HfZr3Ir2Ga6 (R3m)

HfZr3Ir2Ga6 was built from Hf2IrAl3 (R-3m; itself a constructed crystal) by replacing Al by Ga, then replacing 75% of the Hf by Zr in an ordered pattern.

We optimised the atoms and lattice with plane-wave r2SCAN, keeping the symmetry. For comparison we relaxed it with PBEsol and the machine-learned potential PET-OMat-S.

Computing times, on virtual CPUs of a shared Intel Xeon server
Method | k-points | One run
r2SCAN | 8×8×8 | 6.6 min on 2 CPUs
PBEsol | 8×8×8 | 3.2 min on 2 CPUs
PET-OMat-S | n/a | under 1 s on 1 CPU
One run is the wall time to compute the 12-atom cell from scratch, at fixed geometry with those k-points, plus any analysis of its bands, orbitals and charges, which differs between methods.

The density of states is a broadened average over interpolated bands, and can be 20% or more from the value at the Fermi level itself.

Property | Method and value
Formation energy (eV/atom) | r2SCAN gives −0.689, PBEsol gives −0.658, PET-OMat-S gives −0.607
Volume per atom (Å³) | r2SCAN gives 16.64, PBEsol gives 16.36, PET-OMat-S gives 17.04
Bulk modulus (GPa) | PET-OMat-S gives 140
Density of states within 0.4 eV of E_F (states/eV per atom) | r2SCAN gives 0.57, PBEsol gives 0.66

It has no band gap in r2SCAN.

At 0 K, PET-OMat-S finds no imaginary vibration in a supercell of 48 atoms.

The crystal is trigonal (R3m). Its primitive cell in fractional coordinates:
a, b, c = 5.223, 5.223, 8.975 Å; α, β, γ = 106.92°, 106.92°, 60°
Ga 0.2499 0.2499 0.2503
Ga 0.7501 0.7501 0.7497
Ga 0.7505 0.2499 0.2503
Ga 0.2496 0.7501 0.7497
Ga 0.2499 0.7505 0.2503
Ga 0.7501 0.2496 0.7497
Zr 0.1855 0.1855 0.5565
Zr 0.6857 0.6857 0.0572
Zr 0.3144 0.3144 0.9431
Hf 0.8145 0.8145 0.4435
Ir 0.0001 0.0001 0.0003
Ir 0.4998 0.4998 0.4993